Relaxed surfaces of AlFe4Si4Co (R3m)

Miller indices refer to the conventional cell with roughly a = 3.9 Å, c = 23.7 Å. A slab's termination, or an adsorbate's site, needn't be the most stable one. Unless it was free, the lattice is the bulk crystal's, which may come from another functional.

A (11-20) slab (6 Al, 6 Co, 24 Fe and 24 Si atoms), relaxed in PBEsol:
60
Lattice="6.7245 0 0 2.2415 7.9312 0 0 0 23.846" pbc="T T F"
Al 8.956 7.925 6.787
Si 4.503 1.571 7.036
Si 2.247 3.163 7.02
Si 6.726 4.747 7.009
Si 4.463 6.356 6.994
Fe 2.281 0.822 7.093
Co 6.688 7.078 7.114
Fe 6.727 2.425 7.152
Fe 4.486 3.976 7.153
Fe 2.241 5.488 7.156
Fe 5.625 0.806 9.022
Si 1.133 1.561 8.97
Si 5.607 3.166 9.01
Si 3.356 4.726 9.008
Si 7.836 6.352 8.963
Co 3.35 7.086 9.019
Al 5.604 7.926 8.997
Fe 3.366 2.406 9.07
Fe 7.843 3.972 9.076
Fe 5.595 5.507 9.07
Si 4.492 1.562 10.94
Si 4.475 6.351 10.94
Al 2.244 7.927 10.949
Fe 2.239 0.814 10.957
Fe 6.722 2.402 10.968
Si 2.238 3.165 10.956
Fe 4.478 3.972 10.968
Si 6.721 4.721 10.954
Fe 2.243 5.514 10.969
Co 6.73 7.071 10.954
Fe 5.601 0.814 12.889
Si 1.13 1.562 12.906
Fe 3.36 2.402 12.878
Si 5.6 3.165 12.89
Fe 7.84 3.972 12.878
Si 3.359 4.721 12.892
Fe 5.605 5.514 12.877
Si 7.837 6.351 12.906
Co 3.368 7.071 12.892
Al 5.606 7.927 12.897
Fe 2.262 0.806 14.824
Fe 6.728 2.406 14.776
Si 2.244 3.166 14.836
Fe 4.481 3.972 14.77
Si 6.718 4.726 14.838
Fe 2.233 5.507 14.776
Co 6.713 7.086 14.827
Al 2.242 7.926 14.849
Si 4.495 1.561 14.876
Si 4.474 6.352 14.883
Fe 3.365 2.425 16.694
Fe 1.124 3.976 16.693
Fe 5.603 5.488 16.69
Co 3.325 7.078 16.732
Fe 5.644 0.822 16.753
Si 1.141 1.571 16.81
Si 5.61 3.163 16.826
Si 3.364 4.747 16.837
Si 7.825 6.356 16.852
Al 5.593 7.925 17.059

A (1 0 -1 10) slab (6 Al, 6 Co, 24 Fe and 24 Si atoms), relaxed in PBEsol with the first 20 atoms held:
60
Lattice="3.8824 0 0 0 13.73 0 0 0 23.9419" pbc="T T F"
Co 0 1.329 11.045
Al 1.941 2.744 10.985
Fe 0 4.138 10.956
Si 1.941 5.481 10.998
Fe 0 6.885 10.954
Si 1.941 8.233 10.99
Fe 0 9.614 10.978
Si 1.941 10.962 11.013
Fe 0 12.326 11.026
Si 1.941 13.728 10.985
Si 0 2.743 12.927
Al 0 5.489 12.928
Fe 1.941 6.882 12.899
Si 0 8.226 12.94
Fe 1.941 9.63 12.897
Si 0 10.978 12.932
Fe 1.941 12.359 12.921
Fe 1.941 1.341 12.968
Co 1.941 4.073 12.987
Si 0 13.707 12.956
Al 1.941 10.924 6.824
Si 1.941 2.77 7.034
Si 1.941 8.217 7.032
Fe 0 1.417 7.134
Si 1.941 5.5 7.055
Fe 0 12.37 7.142
Si 1.941 13.721 7.08
Fe 0 4.132 7.166
Fe 0 6.869 7.186
Co 0 9.5 7.212
Si 0 2.742 9.028
Si 0 5.496 9.022
Si 0 10.972 8.964
Al 0 13.721 9.035
Fe 1.941 1.384 9.066
Fe 1.941 4.148 9.053
Fe 1.941 6.866 9.091
Si 0 8.218 9.062
Fe 1.941 9.601 9.113
Co 1.941 12.296 9.116
Fe 0 1.375 14.819
Fe 0 9.644 14.822
Fe 0 12.356 14.81
Si 1.941 2.718 14.92
Fe 0 4.078 14.865
Si 1.941 5.488 14.894
Co 0 6.82 14.885
Al 1.941 8.232 14.88
Si 1.941 13.714 14.883
Si 1.941 10.967 14.96
Fe 1.941 1.366 16.743
Fe 1.941 4.11 16.741
Fe 1.941 12.425 16.744
Fe 1.941 6.807 16.784
Co 1.941 9.537 16.786
Si 0 2.732 16.886
Si 0 5.447 16.938
Si 0 8.225 16.867
Si 0 13.719 16.868
Al 0 10.978 17.073

A (0001) slab (4 Al, 4 Co, 16 Fe and 16 Si atoms, net moment 4.5 μB), relaxed in PBEsol with the first 18 atoms held:
40
Lattice="3.8824 0 0 0 6.7245 0 0 0 30.0024" pbc="T T F"
Fe 0 0 11.916
Fe 1.941 3.362 11.916
Si 0 2.241 12.666
Si 1.941 5.604 12.666
Fe 1.941 1.121 13.473
Fe 0 4.483 13.473
Si 0 0 14.223
Si 1.941 3.362 14.223
Fe 0 2.241 15.001
Fe 1.941 5.604 15.001
Si 1.941 1.121 15.844
Si 0 4.483 15.844
Co 0 0 16.564
Co 1.941 3.362 16.564
Al 0 2.241 17.43
Al 1.941 5.604 17.43
Fe 1.941 1.121 18.259
Fe 0 4.483 18.259
Fe 0 0.013 7.224
Si 0 2.243 7.947
Si 1.941 5.59 7.891
Co 1.941 1.102 8.673
Co 0 4.484 8.656
Al 1.941 3.361 9.337
Al 0 6.722 9.538
Fe 0 2.263 10.331
Fe 1.941 5.582 10.353
Si 1.941 1.129 11.031
Si 0 4.475 11.03
Si 1.941 3.373 19.04
Si 0 6.713 19.051
Fe 0 2.259 19.838
Fe 1.941 5.588 19.839
Si 1.941 1.11 20.538
Si 0 4.494 20.754
Fe 0 0.011 21.393
Fe 1.941 3.363 21.385
Si 1.941 5.538 22.195
Si 0 2.317 22.251
Fe 1.941 1.095 22.747

A (10-17) slab (5 Al, 5 Co, 20 Fe and 20 Si atoms, net moment 2.9 μB), relaxed in PBEsol with the first 18 atoms held:
50
Lattice="3.8824 0 0 -1.9412 11.1558 0 0 0 25.8226" pbc="T T F"
Si 0 2.693 10.881
Fe 1.941 4.082 11.083
Si 0 5.404 11.352
Fe 1.941 6.766 11.581
Si 0 8.087 11.851
Fe 1.941 9.428 12.1
Si 0 10.816 12.305
Co 0 0.96 12.595
Al 1.941 2.364 12.783
Fe 0 3.741 12.997
Si 1.941 5.057 13.271
Fe 0 6.447 13.473
Si 1.941 7.768 13.743
Fe 0 9.13 13.972
Si 1.941 10.452 14.241
Fe 1.941 0.637 14.491
Si 0 2.025 14.695
Co 1.941 3.324 14.986
Si 0 3.441 7.152
Fe 1.941 4.8 7.408
Si 0 6.129 7.453
Al 0 8.794 7.72
Co 1.941 7.341 7.872
Fe 1.941 10.168 8.283
Si 1.941 0.349 8.412
Fe 0 1.706 8.732
Si 1.941 3.017 8.846
Fe 0 4.385 9.266
Si 1.941 5.734 9.474
Fe 0 7.086 9.753
Si 1.941 8.462 9.837
Co 0 9.743 10.213
Al 1.941 11.137 10.392
Fe 1.941 1.373 10.632
Al 0 4.725 15.206
Fe 1.941 6.112 15.389
Si 0 7.409 15.727
Fe 1.941 8.79 15.824
Si 0 10.103 16.11
Fe 0 0.334 16.312
Si 1.941 1.599 16.553
Fe 0 3.005 16.93
Si 1.941 4.455 17.183
Co 0 5.737 17.306
Fe 0 8.549 17.735
Al 1.941 7.098 17.849
Si 1.941 9.76 18.137
Fe 0 11.102 18.184
Si 0 1.2 18.596
Fe 1.941 2.514 18.554
